Relaxed structures from a DFT study of an extra C atom in amorphous Ta4N5

They can include metastable forms, forms that only their symmetry keeps from distorting, and reference structures, such as a clean host or a free molecule. Many lattices were held, and may come from another functional. Learned potentials proposed many of the starting structures, and made any amorphous part.

A cell of the glass (65 N and 52 Ta atoms), relaxed in r2SCAN:
117
Lattice="10.8983 -0.045 0.0814 -0.0471 11.2938 0.0448 0.0775 0.0437 11.3738" pbc="T T T"
Ta 1.474 0.043 0.087
N 7.641 1.258 0.185
N 4.362 7.316 0.233
N 10.533 9.811 0.204
N 7.725 9.556 0.297
Ta 6.049 2.759 0.362
Ta 1.001 8.129 0.431
N 10.228 6.773 0.556
N 4.703 4.356 0.741
Ta 8.507 5.632 0.673
Ta 6.156 11.093 0.66
Ta 3.109 2.916 0.819
N 4.611 1.32 0.873
Ta 6.473 8.028 0.986
Ta 9.014 11.252 0.975
N 2.313 9.616 1.086
N 4.899 9.526 1.15
N 9.719 3.898 1.368
N 1.409 4.117 1.508
Ta 9.222 8.408 1.477
N 1.955 1.225 1.777
Ta 0.119 2.359 1.773
Ta 3.611 11.034 2.024
N 1.71 7.183 2.097
Ta 3.676 8.118 2.144
N 7.255 5.152 2.193
N 9.173 1.426 2.45
N 6.467 2.729 2.501
N 8.823 10.153 2.64
Ta 5.332 4.553 2.758
Ta 8.406 3.519 2.923
N 4.042 6.168 2.889
N 5.872 11.135 2.855
Ta 2.258 5.318 3.012
N 3.53 3.461 3.081
N 6.057 7.813 3.075
N 9.421 7.588 3.316
Ta 7.769 6.543 3.623
Ta 0.403 8.116 3.591
Ta 6.98 9.719 3.556
Ta 2.379 1.913 3.73
N 3.112 0.117 3.891
N 0.341 1.937 3.885
Ta 9.716 0.181 4.002
Ta 6.57 1.396 3.982
N 9.106 4.928 4.129
N 0.134 10.022 4.065
N 2.985 8.268 4.157
N 1.025 6.097 4.472
N 5.934 5.291 4.635
N 8.097 2.537 4.782
Ta 4.723 7.041 4.761
N 7.802 11.062 4.886
N 4.99 1.682 4.996
Ta 3.693 9.951 5.042
Ta 4.356 3.728 5.218
N 5.517 9.017 5.199
Ta 10.04 5.825 5.609
N 2.434 2.712 5.697
N 8.1 6.855 5.68
Ta 1.952 4.776 5.846
Ta 1.983 7.577 5.846
N 10.674 7.85 5.792
N 10.239 0.405 6.01
Ta 0.508 2.236 6.015
Ta 0.114 9.894 6.214
N 10.873 4.053 6.301
N 2.125 9.586 6.295
Ta 6.72 5.545 6.539
Ta 7.676 2.742 6.652
N 5.765 3.477 6.861
Ta 4.912 1.274 6.964
N 4.264 10.645 7.058
Ta 8.461 11.147 7.12
Ta 8.939 8.048 7.151
N 6.794 0.888 7.259
Ta 5.41 8.967 7.26
N 8.314 4.543 7.402
N 2.14 6.137 7.357
N 7.334 9.428 7.427
Ta 4.138 6.36 7.703
N 8.989 1.929 7.947
N 10.039 6.259 7.86
N 0.74 2.283 8.083
N 0.546 10.714 8.167
Ta 2.316 9.606 8.339
N 3.79 2.109 8.384
Ta 10.088 3.922 8.391
N 6.091 5.678 8.505
Ta 0.858 6.718 8.72
N 3.926 8.233 8.738
Ta 5.375 3.596 8.872
N 3.664 4.696 9.082
Ta 8.149 6.138 9.087
Ta 2.293 3.162 9.216
N 0.877 4.684 9.228
Ta 10.375 1.153 9.291
N 8.844 8.07 9.289
N 8.73 10.979 9.264
Ta 7.204 1.185 9.366
Ta 10.304 9.53 9.443
Ta 7.212 9.406 9.629
N 1.124 8.526 9.663
N 7.112 3.231 9.937
Ta 5.608 7.176 9.863
N 2.808 10.778 9.86
N 5.705 10.876 9.877
Ta 4.234 1.029 10.211
N 9.344 4.819 10.217
Ta 4.294 9.409 10.584
N 2.276 1.859 10.687
N 1.83 6.464 10.791
Ta 3.586 5.541 10.88
Ta 8.972 2.905 10.98
N 7.136 6.467 11.001
Ta 0.395 5.082 11.3
N 10.594 1.345 11.396

A cell of the glass with one added C atom (1 C, 65 N and 52 Ta atoms), relaxed in r2SCAN:
118
Lattice="10.8983 -0.045 0.0814 -0.0471 11.2938 0.0448 0.0775 0.0437 11.3738" pbc="T T T"
Ta 1.476 0.016 0.103
N 7.649 1.284 0.201
N 4.328 7.289 0.184
N 10.528 9.799 0.186
N 7.742 9.555 0.3
Ta 6.041 2.804 0.374
Ta 1.002 8.127 0.378
N 10.254 6.761 0.485
Ta 8.534 5.621 0.65
Ta 6.188 11.103 0.681
Ta 3.102 2.913 0.806
N 4.647 4.381 0.81
N 4.63 1.338 0.901
Ta 6.486 8.013 0.976
Ta 9.028 11.251 0.978
N 2.293 9.617 1.131
N 4.927 9.522 1.151
N 9.727 3.9 1.385
Ta 9.244 8.402 1.446
N 1.432 4.123 1.503
N 1.994 1.28 1.82
Ta 0.137 2.361 1.759
N 1.728 7.138 1.993
Ta 3.617 11.03 2.025
Ta 3.68 8.11 2.08
N 7.245 5.135 2.163
N 9.196 1.436 2.46
N 6.433 2.738 2.546
N 8.842 10.14 2.635
Ta 5.289 4.584 2.771
Ta 8.392 3.509 2.92
Ta 2.15 5.418 2.912
N 4.033 6.183 2.879
N 5.87 11.145 2.865
N 6.103 7.805 3.059
N 3.482 3.549 3.233
N 9.442 7.575 3.277
Ta 0.429 8.135 3.497
Ta 6.993 9.725 3.54
Ta 7.82 6.516 3.6
Ta 2.421 1.913 3.827
N 3.083 0.077 3.906
N 0.379 1.977 3.894
Ta 9.71 0.174 4.002
Ta 6.515 1.4 4.006
N 9.059 4.9 4.129
N 2.904 8.253 4.078
N 0.142 10.026 4.06
N 0.866 6.045 4.245
N 5.973 5.32 4.626
Ta 4.719 7.05 4.711
N 8.067 2.515 4.798
N 7.811 11.037 4.892
N 4.909 1.698 4.982
Ta 3.614 9.881 5.046
N 5.48 9.052 5.176
Ta 4.281 3.801 5.376
Ta 10.101 5.811 5.584
C 3.333 5.633 5.655
N 8.137 6.849 5.652
Ta 1.963 7.262 5.687
N 10.705 7.825 5.729
N 2.393 2.785 5.801
N 10.256 0.391 6.003
Ta 0.488 2.248 5.981
Ta 0.163 9.855 6.176
N 10.869 4.07 6.344
N 2.102 9.329 6.299
Ta 6.774 5.552 6.516
Ta 7.61 2.728 6.663
N 5.716 3.512 6.844
Ta 1.932 4.675 6.939
Ta 4.895 1.289 6.969
N 4.186 10.656 7.046
Ta 8.992 8.031 7.138
Ta 8.479 11.152 7.102
Ta 5.453 9.036 7.228
N 6.772 0.852 7.254
N 8.273 4.509 7.44
N 7.387 9.407 7.434
Ta 4.135 6.439 7.673
N 2.082 6.769 7.67
N 9.978 6.247 7.776
N 8.975 1.911 7.932
N 0.734 2.254 8.071
N 0.611 10.715 8.091
Ta 2.383 9.636 8.339
N 3.82 2.075 8.446
Ta 9.999 3.872 8.379
N 6.085 5.7 8.451
N 4.045 8.319 8.692
N 3.525 4.705 8.776
Ta 5.364 3.61 8.922
Ta 0.651 6.784 8.886
N 0.898 4.687 8.968
Ta 8.136 6.131 9.069
Ta 2.29 3.113 9.243
N 8.747 10.977 9.249
Ta 10.386 1.145 9.302
N 8.922 8.041 9.306
Ta 7.214 1.2 9.368
Ta 10.365 9.575 9.393
Ta 7.282 9.381 9.636
N 1.214 8.592 9.671
Ta 5.61 7.163 9.849
N 2.849 10.78 9.841
N 5.762 10.869 9.89
N 7.117 3.258 9.964
N 9.383 4.817 10.195
Ta 4.255 1.009 10.257
Ta 4.349 9.416 10.582
N 2.315 1.79 10.724
Ta 3.603 5.466 10.745
N 1.833 6.415 10.76
Ta 9.006 2.902 10.985
N 7.151 6.452 10.987
Ta 0.433 5.004 11.248
N 10.607 1.329 11.41

A cell of the glass after its guest was taken out (65 N and 52 Ta atoms), relaxed in r2SCAN:
117
Lattice="10.8983 -0.045 0.0814 -0.0471 11.2938 0.0448 0.0775 0.0437 11.3738" pbc="T T T"
Ta 1.462 0.012 0.098
N 10.532 1.288 0.089
N 7.632 1.281 0.205
N 4.303 7.298 0.159
N 10.529 9.817 0.184
Ta 6.013 2.805 0.336
N 7.757 9.543 0.308
Ta 1.007 8.129 0.377
N 10.257 6.76 0.462
Ta 8.544 5.626 0.644
Ta 6.199 11.071 0.694
Ta 3.051 2.922 0.799
N 4.631 4.36 0.804
N 4.628 1.337 0.858
Ta 9.077 -0.033 0.967
Ta 6.496 8.017 0.979
N 4.922 9.511 1.171
N 2.259 9.649 1.154
N 9.729 3.876 1.37
Ta 9.28 8.406 1.431
N 1.425 4.125 1.526
Ta 0.179 2.361 1.847
N 2.036 1.336 1.861
N 1.714 7.108 1.975
Ta 3.602 8.128 2.035
Ta 3.619 11.053 2.013
N 7.276 5.138 2.169
N 9.213 1.431 2.493
N 6.403 2.748 2.538
Ta 5.302 4.6 2.743
N 8.846 10.123 2.655
N 4.122 6.255 2.799
Ta 8.399 3.503 2.939
Ta 2.232 5.412 2.946
N 5.815 11.19 2.883
N 6.278 7.838 3.115
N 9.502 7.535 3.245
N 3.49 3.646 3.289
Ta 0.487 8.089 3.506
Ta 7.877 6.528 3.601
Ta 7 9.789 3.551
N 3.071 0.038 3.886
N 0.402 2.006 3.92
Ta 9.722 0.163 4.027
Ta 6.4 1.464 4.009
Ta 2.528 1.908 3.958
N 2.893 8.225 4.05
N 9.102 4.854 4.137
N 0.14 9.995 4.06
N 0.908 5.988 4.263
N 5.892 5.325 4.596
Ta 4.764 7.103 4.628
N 7.989 2.509 4.788
N 7.808 11.047 4.91
N 4.723 1.84 4.954
Ta 3.567 9.872 5.059
N 5.448 9.084 5.156
Ta 4.229 3.986 5.406
Ta 10.136 5.765 5.603
N 8.158 6.815 5.641
Ta 2.051 7.129 5.662
N 10.753 7.771 5.725
N 2.424 3.043 5.822
N 10.273 0.375 6.022
Ta 0.555 2.214 5.989
Ta 0.189 9.811 6.154
N 2.122 9.211 6.297
N 10.866 4.03 6.378
Ta 6.706 5.542 6.5
Ta 7.582 2.732 6.66
N 5.695 3.538 6.807
Ta 4.861 1.331 6.931
Ta 1.915 4.66 7.044
N 4.173 10.676 7.027
Ta 9.002 8.003 7.122
Ta 8.463 11.156 7.074
N 6.735 0.847 7.221
Ta 5.471 9.061 7.2
N 8.242 4.508 7.446
N 7.397 9.398 7.426
Ta 4.132 6.403 7.635
N 2.103 6.757 7.664
N 9.975 6.23 7.787
N 8.929 1.902 7.946
N 0.65 10.638 8.043
N 0.684 2.19 8.105
Ta 2.41 9.604 8.327
N 3.804 2.079 8.434
Ta 9.966 3.861 8.36
N 6.084 5.713 8.447
N 4.106 8.318 8.652
N 3.485 4.71 8.789
Ta 5.345 3.631 8.895
Ta 0.671 6.771 8.886
N 0.858 4.675 9.015
Ta 8.131 6.13 9.049
Ta 2.243 3.104 9.249
N 8.748 10.963 9.227
N 8.917 8.046 9.29
Ta 10.334 1.149 9.357
Ta 7.208 1.202 9.353
Ta 10.392 9.573 9.369
Ta 7.309 9.375 9.648
N 1.226 8.584 9.668
N 2.85 10.756 9.849
Ta 5.596 7.146 9.859
N 5.772 10.865 9.89
N 7.097 3.253 9.956
Ta 4.247 1.007 10.229
N 9.356 4.804 10.193
Ta 4.381 9.411 10.569
N 2.315 1.767 10.727
Ta 3.592 5.455 10.74
N 1.828 6.406 10.746
Ta 8.986 2.9 10.993
N 7.155 6.464 10.985
Ta 0.43 5.006 11.264

A cell of the glass after its guest was taken out (65 N and 52 Ta atoms), relaxed in r2SCAN:
117
Lattice="10.8983 -0.045 0.0814 -0.0471 11.2938 0.0448 0.0775 0.0437 11.3738" pbc="T T T"
Ta 1.452 0.077 0.113
N 7.664 1.196 0.179
N 10.53 9.831 0.18
N 4.319 7.285 0.25
N 7.719 9.557 0.306
Ta 6.094 2.717 0.396
Ta 0.985 8.182 0.405
N 10.198 6.804 0.553
Ta 6.135 11.074 0.626
N 4.811 4.323 0.689
Ta 8.491 5.616 0.678
Ta 3.221 2.858 0.805
N 4.649 1.264 0.879
Ta 9.133 -0.027 0.965
Ta 6.469 8.012 1.006
N 1.841 4.494 1.101
N 2.313 9.643 1.079
N 4.896 9.516 1.171
N 9.92 3.866 1.384
Ta 9.207 8.414 1.468
N 1.97 1.269 1.775
Ta 0.07 2.169 1.876
Ta 3.606 11.038 2.045
N 1.687 7.211 2.085
Ta 3.644 8.126 2.129
N 7.27 5.175 2.218
N 9.031 1.468 2.517
N 6.448 2.747 2.504
N 8.817 10.138 2.649
Ta 5.338 4.587 2.745
N 5.902 11.131 2.848
Ta 8.411 3.498 2.885
N 4.058 6.196 2.871
Ta 2.285 5.337 2.966
N 3.579 3.474 3.053
N 6.098 7.813 3.115
N 9.429 7.605 3.309
Ta 7.82 6.541 3.634
Ta 0.412 8.089 3.595
Ta 6.99 9.728 3.579
Ta 2.37 1.981 3.72
N 3.115 0.16 3.899
N 0.316 1.846 3.915
Ta 9.755 0.147 3.987
Ta 6.612 1.401 3.976
N 9.142 4.946 4.089
N 0.156 9.981 4.083
N 3.004 8.249 4.169
N 1.046 6.076 4.456
N 5.885 5.269 4.643
N 8.051 2.643 4.788
Ta 4.752 7.085 4.764
N 7.798 11.077 4.897
N 5.037 1.73 4.981
Ta 3.66 9.973 5.043
Ta 4.341 3.751 5.218
N 5.493 9.047 5.213
Ta 10.051 5.79 5.6
N 2.421 2.664 5.716
N 8.092 6.821 5.686
Ta 1.922 4.737 5.831
N 10.678 7.809 5.804
Ta 1.994 7.549 5.862
N 10.219 0.356 6.012
Ta 0.494 2.186 6.057
Ta 0.101 9.863 6.225
N 10.846 4.01 6.291
N 2.11 9.564 6.288
Ta 6.691 5.51 6.546
Ta 7.654 2.74 6.661
N 5.734 3.477 6.893
Ta 4.9 1.29 6.953
N 4.234 10.673 7.041
Ta 8.423 11.115 7.093
Ta 8.937 8.01 7.154
N 6.772 0.883 7.271
N 2.154 6.058 7.339
Ta 5.386 8.992 7.271
N 8.288 4.526 7.438
N 7.319 9.394 7.427
Ta 4.125 6.404 7.702
N 8.998 1.92 7.912
N 10.017 6.231 7.884
N 0.76 2.281 8.095
N 0.526 10.733 8.172
Ta 2.3 9.605 8.341
N 3.804 2.138 8.383
Ta 10.09 3.911 8.386
N 6.068 5.692 8.515
Ta 0.861 6.764 8.681
N 3.935 8.24 8.777
Ta 5.368 3.623 8.905
Ta 8.137 6.107 9.093
Ta 10.356 1.138 9.249
Ta 2.34 3.193 9.236
N 0.872 4.673 9.219
N 3.688 4.768 9.226
N 8.708 10.963 9.249
N 8.81 8.048 9.28
Ta 7.203 1.165 9.366
Ta 10.262 9.518 9.419
N 1.1 8.579 9.636
Ta 7.189 9.389 9.648
N 5.689 10.851 9.837
N 7.114 3.211 9.945
Ta 5.562 7.148 9.913
N 2.788 10.779 9.869
Ta 4.232 1.012 10.203
N 9.324 4.787 10.235
Ta 4.264 9.406 10.6
N 2.276 1.88 10.684
N 1.77 6.581 10.674
Ta 8.971 2.881 11.034
N 7.133 6.452 11.012
Ta 3.405 5.469 11.079
Ta 0.368 5.194 11.23
N 10.586 1.373 11.318

A cell of the glass with one added C atom (1 C, 65 N and 52 Ta atoms), relaxed in r2SCAN:
118
Lattice="11.1636 0.2478 0.2012 0.2435 11.2191 0.0495 0.196 0.0477 11.1104" pbc="T T T"
Ta 1.359 3.368 0.216
N 5.889 4.254 0.22
N 1.562 8.719 0.151
Ta 11.359 10.589 0.291
N 0.368 1.32 0.436
N 3.093 4.597 0.665
N 5.297 6.862 0.663
Ta 3.617 8.375 0.749
N 7.897 9.615 0.687
N 5.842 1.239 0.775
Ta 4.449 2.846 0.966
N 0.349 5.162 1.021
Ta 7.078 5.78 1.04
N 10.331 8.837 1.191
N 8.9 4.823 1.59
Ta 6.417 8.435 1.58
N 3.627 10.574 1.564
N 2.405 6.984 1.748
Ta 2.007 0.962 1.77
N 8.047 0.715 2.104
N 0.855 10.56 2.073
N 1.454 3.018 2.194
Ta 0.951 8.38 2.198
Ta 10.173 1.026 2.312
Ta 10.075 6.685 2.386
Ta 9.047 9.817 2.429
Ta 1.882 5.177 2.542
N 4.049 2.263 2.726
N 4.59 8.371 2.651
Ta 6.307 1.464 2.844
N 6.783 6.439 2.922
N 6.645 3.435 3.369
Ta 8.553 4.129 3.418
N 7.223 9.244 3.367
Ta 3.801 10.072 3.495
N 9.846 2.668 3.59
N 3.721 5.168 3.553
N 9.987 8.301 3.644
N 5.104 0.129 3.694
Ta 3.327 7.214 3.853
Ta 0.725 2.613 3.955
N 2.098 8.861 4.048
N 10.056 10.964 4.032
Ta 1.151 10.844 4.138
N 0.841 4.641 4.226
Ta 7.937 7.508 4.224
Ta 5.716 5.321 4.342
N 9.361 5.821 4.263
Ta 3.929 1.637 4.694
N 7.281 0.957 4.784
Ta 6.628 10.295 5.029
Ta 9.178 1.401 5.273
N 2.263 2.695 5.342
N 4.904 9.274 5.289
Ta 10.181 9.385 5.345
N 2.933 11.164 5.303
Ta 2.79 4.701 5.42
N 11.244 1.326 5.545
Ta 6.462 2.814 5.513
N 4.703 3.923 5.7
Ta 10.962 6.09 5.699
N 6.717 6.54 5.701
N 8.558 3.243 5.781
N 0.29 7.679 5.826
N 8.233 9.123 5.848
N 3.16 6.772 5.987
Ta 8.258 5.226 6.117
Ta 2.191 8.584 6.316
Ta 5.047 7.626 6.37
N 5.03 1.506 6.532
Ta 1.603 1.238 6.659
N 1.147 5.086 6.812
Ta 4.173 10.759 6.995
N 6.296 10.427 7.181
N 9.51 6.486 7.266
N 8.611 0.743 7.409
N 10.348 9.743 7.443
Ta 4.177 3.272 7.643
C 3.898 8.754 7.72
Ta 8.896 2.863 7.85
Ta 8.284 9.975 7.766
N 1.832 10.781 7.869
Ta 6.473 1.113 7.998
N 7.535 4.628 7.993
N 10.966 2.11 8.107
Ta 2.711 5.957 8.059
N 1.506 7.813 8.114
N 2.422 2.403 8.169
N 6.246 7.658 8.249
Ta 10.658 7.863 8.173
Ta 0.798 3.729 8.27
Ta 7.867 6.653 8.537
Ta 10.927 11.307 8.491
N 4.433 4.971 8.699
N 5.366 2.391 9.124
N 8.809 8.486 9.068
Ta 5.595 9.374 9.073
N 10.021 4.099 9.217
N 4.083 10.957 9.167
Ta 2.472 9.28 9.3
Ta 6.784 3.641 9.548
N 7.1 10.868 9.475
N 1.532 4.951 9.645
Ta 2.093 0.924 9.679
N 8.188 2.308 9.933
N 3.353 7.202 10.03
N 10.888 7.141 10.176
N 9.967 11.256 10.21
Ta 10.35 2.251 10.281
N 8.287 6.11 10.411
Ta 4.524 5.658 10.647
Ta 10.224 5.252 10.879
Ta 1.557 6.639 10.957
Ta 9.14 8.031 11.039
N 3.196 1.946 11.115
N 5.566 9.369 11.117
Ta 4.727 11.35 11.127
Ta 8 0.476 11.209

A cell of the glass after its guest was taken out (65 N and 52 Ta atoms), relaxed in r2SCAN:
117
Lattice="11.1636 0.2478 0.2012 0.2435 11.2191 0.0495 0.196 0.0477 11.1104" pbc="T T T"
Ta 0.243 10.396 0.077
Ta 1.308 3.366 0.226
N 5.887 4.254 0.184
N 1.58 8.721 0.177
N 0.258 1.443 0.563
N 3.087 4.609 0.647
N 5.287 6.858 0.699
N 7.892 9.641 0.69
N 5.841 1.246 0.768
Ta 3.621 8.377 0.803
Ta 4.425 2.826 0.892
N 0.325 5.15 1.037
Ta 7.069 5.791 1.02
N 10.332 8.874 1.17
N 8.878 4.826 1.571
Ta 6.431 8.443 1.597
N 3.649 10.607 1.558
Ta 1.988 0.966 1.737
N 2.391 6.985 1.775
N 8.052 0.749 2.09
N 0.847 10.587 2.069
N 1.511 3.028 2.237
Ta 0.935 8.402 2.199
Ta 10.159 1.056 2.343
Ta 10.059 6.692 2.369
Ta 9.05 9.834 2.414
Ta 1.894 5.163 2.552
N 4.079 2.3 2.676
N 4.585 8.381 2.684
Ta 6.303 1.495 2.832
N 6.79 6.44 2.921
N 6.627 3.455 3.377
Ta 8.529 4.16 3.411
N 7.227 9.243 3.375
Ta 3.827 10.093 3.495
N 9.835 2.705 3.617
N 3.709 5.24 3.57
N 9.978 8.299 3.605
N 5.098 0.158 3.696
Ta 3.333 7.245 3.925
Ta 0.71 2.611 3.966
N 10.057 10.98 4.044
N 2.115 8.905 4.079
Ta 1.145 10.856 4.125
N 0.854 4.669 4.245
Ta 7.937 7.49 4.241
N 9.358 5.832 4.265
Ta 5.725 5.348 4.374
Ta 3.913 1.705 4.648
N 7.282 0.969 4.747
Ta 6.67 10.318 5.029
Ta 9.165 1.407 5.298
N 4.936 9.265 5.321
Ta 10.175 9.378 5.286
N 2.977 11.198 5.293
N 2.223 2.736 5.374
Ta 6.433 2.804 5.524
Ta 2.782 4.745 5.458
N 11.235 1.315 5.578
N 4.641 3.841 5.628
N 6.686 6.599 5.725
N 8.518 3.242 5.81
Ta 10.928 5.977 5.779
N 8.261 9.103 5.84
N 11.398 7.843 5.964
Ta 8.224 5.223 6.136
N 3.112 6.964 6.053
Ta 5.008 7.625 6.387
Ta 1.789 8.79 6.355
N 4.942 1.399 6.486
Ta 1.655 1.181 6.605
N 1.168 5.097 6.862
Ta 4.261 10.611 6.982
N 6.372 10.385 7.161
N 9.448 6.521 7.297
N 8.629 0.812 7.393
N 10.488 9.734 7.4
Ta 4.224 3.245 7.622
Ta 8.371 10.044 7.691
N 1.879 10.579 7.756
Ta 6.451 1.125 7.914
Ta 8.918 2.91 7.864
N 10.994 2.083 8.145
N 2.458 2.32 8.121
N 7.562 4.667 8.051
Ta 2.716 5.884 8.12
N 1.528 7.757 8.108
Ta 10.631 7.843 8.189
Ta 0.839 3.669 8.275
N 6.037 7.571 8.277
Ta 7.785 6.695 8.527
Ta 11.009 11.287 8.519
N 4.466 4.912 8.725
N 8.76 8.529 9.036
Ta 5.832 9.412 9.073
N 4.141 10.635 9.111
N 5.318 2.268 9.168
N 10.056 4.104 9.221
Ta 2.389 9.18 9.335
Ta 2.312 0.766 9.51
Ta 6.723 3.597 9.509
N 7.158 10.923 9.481
N 1.538 4.915 9.675
N 8.211 2.368 9.972
N 3.377 7.238 9.997
N 10.893 7.149 10.182
N 10.004 11.291 10.213
Ta 10.372 2.266 10.301
N 8.284 6.165 10.395
Ta 4.531 5.671 10.646
Ta 10.216 5.277 10.859
Ta 1.579 6.622 10.982
Ta 9.125 8.069 11.018
N 3.143 1.889 11.077
N 5.566 9.355 11.145
Ta 4.784 11.305 11.091
Ta 8.023 0.517 11.192

A cell of the glass after its guest was taken out (65 N and 52 Ta atoms), relaxed in r2SCAN:
117
Lattice="11.1636 0.2478 0.2012 0.2435 11.2191 0.0495 0.196 0.0477 11.1104" pbc="T T T"
Ta 1.361 3.367 0.22
N 5.867 4.259 0.183
N 1.567 8.713 0.182
Ta 11.361 10.584 0.262
N 0.413 1.336 0.422
N 7.851 9.709 0.564
N 3.078 4.648 0.659
N 5.246 6.829 0.682
N 5.859 1.368 0.836
Ta 3.602 8.354 0.807
Ta 4.441 2.868 0.958
N 0.331 5.139 1.044
Ta 7.09 5.726 1.015
N 10.281 8.898 1.099
N 8.896 4.788 1.59
Ta 6.424 8.359 1.574
N 3.741 10.619 1.553
Ta 2.062 0.949 1.757
N 2.364 7.004 1.789
N 0.886 10.577 2.03
N 8.065 0.768 2.083
N 1.485 3.012 2.209
Ta 0.875 8.401 2.182
Ta 10.226 1.066 2.316
Ta 8.978 9.859 2.328
Ta 10.039 6.652 2.362
Ta 1.881 5.196 2.572
N 4.062 2.312 2.739
N 4.561 8.309 2.708
Ta 6.301 1.491 2.886
N 6.725 6.439 2.857
N 7.188 9.285 3.297
N 6.635 3.484 3.362
Ta 8.56 4.12 3.454
N 9.924 8.325 3.504
Ta 3.878 10.063 3.485
N 9.852 2.654 3.62
N 3.764 5.282 3.599
N 5.095 0.163 3.744
Ta 3.188 7.287 3.909
Ta 0.722 2.595 3.957
N 10.084 10.991 3.952
N 2.091 8.962 4.055
Ta 1.166 10.855 4.088
N 0.794 4.645 4.228
Ta 7.869 7.478 4.165
Ta 5.723 5.175 4.282
N 9.311 5.846 4.274
N 7.303 0.958 4.739
Ta 3.919 1.681 4.698
Ta 6.678 10.251 5.056
Ta 10.182 9.38 5.217
Ta 9.16 1.34 5.309
N 2.198 2.724 5.407
Ta 2.739 4.721 5.429
N 4.988 9.242 5.362
N 3.027 11.168 5.375
N 11.26 1.287 5.559
Ta 6.453 2.787 5.56
N 4.609 3.789 5.623
N 6.474 6.632 5.599
N 0.292 7.588 5.603
N 8.244 8.98 5.683
N 8.536 3.272 5.775
Ta 10.914 6.022 5.76
N 3.234 6.907 6.034
Ta 8.099 5.278 6.101
Ta 1.758 8.844 6.357
N 4.992 1.331 6.513
Ta 1.641 1.122 6.597
Ta 4.972 7.768 6.724
N 1.129 5.11 6.838
Ta 4.29 10.468 7.11
N 9.428 6.536 7.237
N 10.66 9.693 7.321
N 8.599 0.848 7.437
Ta 8.514 10.078 7.359
N 6.432 10.268 7.4
Ta 4.207 3.254 7.614
Ta 8.909 2.927 7.843
N 1.887 10.611 7.79
Ta 6.441 1.09 7.962
N 7.495 4.654 7.987
N 10.992 2.072 8.127
N 2.477 2.249 8.134
Ta 2.694 5.917 8.077
N 1.493 7.762 8.079
Ta 10.589 7.857 8.235
Ta 0.886 3.653 8.254
Ta 7.793 6.654 8.549
N 6.069 7.63 8.481
Ta 10.984 11.271 8.523
N 4.423 4.969 8.653
N 8.674 8.674 8.971
N 5.331 2.398 9.106
N 10.092 4.117 9.156
N 3.982 10.692 9.225
Ta 2.363 9.202 9.338
Ta 6.769 3.623 9.519
Ta 6.699 9.256 9.589
Ta 2.172 0.858 9.652
N 1.519 4.925 9.672
N 6.776 11.285 9.803
N 8.275 2.43 10.011
N 3.342 7.257 10.002
N 10.871 7.139 10.161
N 9.969 11.322 10.208
Ta 10.399 2.281 10.261
N 8.31 6.051 10.375
Ta 4.514 5.691 10.618
Ta 10.244 5.235 10.845
Ta 1.56 6.621 10.999
Ta 9.075 8.021 10.992
Ta 4.859 11.321 10.993
N 3.232 1.912 11.097
Ta 7.963 0.604 11.2
N 5.52 9.323 11.179

A cell of the glass after its guest was taken out (65 N and 52 Ta atoms), relaxed in r2SCAN:
117
Lattice="11.1636 0.2478 0.2012 0.2435 11.2191 0.0495 0.196 0.0477 11.1104" pbc="T T T"
N 1.548 8.737 0.113
Ta 1.368 3.389 0.203
N 5.865 4.195 0.183
N 0.326 1.389 0.453
N 7.838 9.706 0.551
N 3.12 4.603 0.712
N 5.249 6.833 0.658
Ta 3.567 8.346 0.729
N 5.856 1.34 0.85
Ta 4.42 2.84 0.935
N 0.33 5.14 1.023
Ta 7.038 5.708 1.016
N 10.297 8.935 1.081
N 3.673 10.676 1.399
N 8.867 4.808 1.608
Ta 6.389 8.355 1.587
Ta 1.987 0.968 1.719
N 2.296 6.989 1.678
N 0.853 10.588 2.015
N 8.043 0.76 2.107
Ta 0.879 8.408 2.123
N 1.518 3.047 2.211
Ta 10.173 1.084 2.317
Ta 8.941 9.854 2.296
Ta 10.047 6.66 2.368
Ta 1.971 5.19 2.494
N 4.508 8.357 2.646
N 4.099 2.347 2.75
Ta 6.286 1.493 2.892
N 6.7 6.417 2.886
N 7.169 9.244 3.303
Ta 3.8 10.128 3.316
N 6.623 3.479 3.415
Ta 8.548 4.138 3.455
N 9.928 8.329 3.484
N 9.84 2.683 3.617
N 3.628 5.606 3.712
N 5.305 11.34 3.761
Ta 0.725 2.635 3.945
N 10.062 10.993 3.935
Ta 7.883 7.466 4.149
N 2.113 8.93 4.111
Ta 1.145 10.878 4.07
N 0.947 4.735 4.229
N 9.366 5.829 4.295
Ta 5.756 5.157 4.389
Ta 3.57 7.596 4.385
N 7.275 0.907 4.745
Ta 3.903 1.655 4.672
Ta 6.576 10.226 5.058
Ta 10.164 9.392 5.178
Ta 9.133 1.315 5.308
N 4.912 9.008 5.263
N 2.231 2.726 5.38
N 2.966 11.133 5.383
N 11.221 1.343 5.532
Ta 2.768 4.772 5.499
Ta 6.447 2.753 5.604
N 4.623 3.767 5.602
N 6.596 6.609 5.646
N 0.302 7.621 5.62
N 8.234 9.012 5.653
N 8.525 3.219 5.819
Ta 10.981 6.046 5.76
Ta 8.163 5.231 6.091
N 3.657 6.542 6.259
Ta 1.586 9.12 6.359
N 4.936 1.31 6.5
Ta 1.586 1.166 6.57
N 1.211 5.167 6.882
Ta 5.137 7.735 6.897
Ta 4.288 10.427 7.036
N 9.478 6.508 7.238
N 10.637 9.715 7.297
N 6.39 10.197 7.281
N 8.58 0.818 7.43
Ta 8.467 10.028 7.367
Ta 4.212 3.207 7.589
N 1.787 10.703 7.828
Ta 8.865 2.913 7.902
Ta 6.374 1.046 7.956
N 7.564 4.657 8.013
N 1.578 7.772 7.97
N 10.934 2.114 8.123
N 2.403 2.281 8.103
Ta 2.808 5.958 8.171
Ta 10.648 7.848 8.18
Ta 0.846 3.692 8.275
Ta 10.883 11.325 8.511
Ta 7.874 6.608 8.583
N 6.161 7.577 8.629
N 4.577 4.808 8.719
N 8.746 8.636 8.96
N 3.955 10.725 9.145
N 5.19 2.115 9.222
N 10.083 4.152 9.182
Ta 2.347 9.203 9.277
Ta 6.511 3.622 9.371
Ta 2.159 0.851 9.554
N 1.692 4.873 9.661
N 6.873 11.208 9.745
Ta 6.806 9.208 9.767
N 8.172 2.461 9.965
N 3.351 7.248 9.961
N 10.878 7.098 10.115
N 9.923 11.354 10.21
Ta 10.341 2.313 10.289
N 8.313 6.068 10.424
Ta 4.548 5.633 10.626
Ta 4.677 0.184 10.807
Ta 10.176 5.217 10.919
Ta 1.554 6.639 10.938
Ta 9.121 8.014 10.996
N 3.169 1.882 11.069
Ta 7.962 0.671 11.204
N 5.498 9.372 11.203
Ta 11.538 10.68 11.35
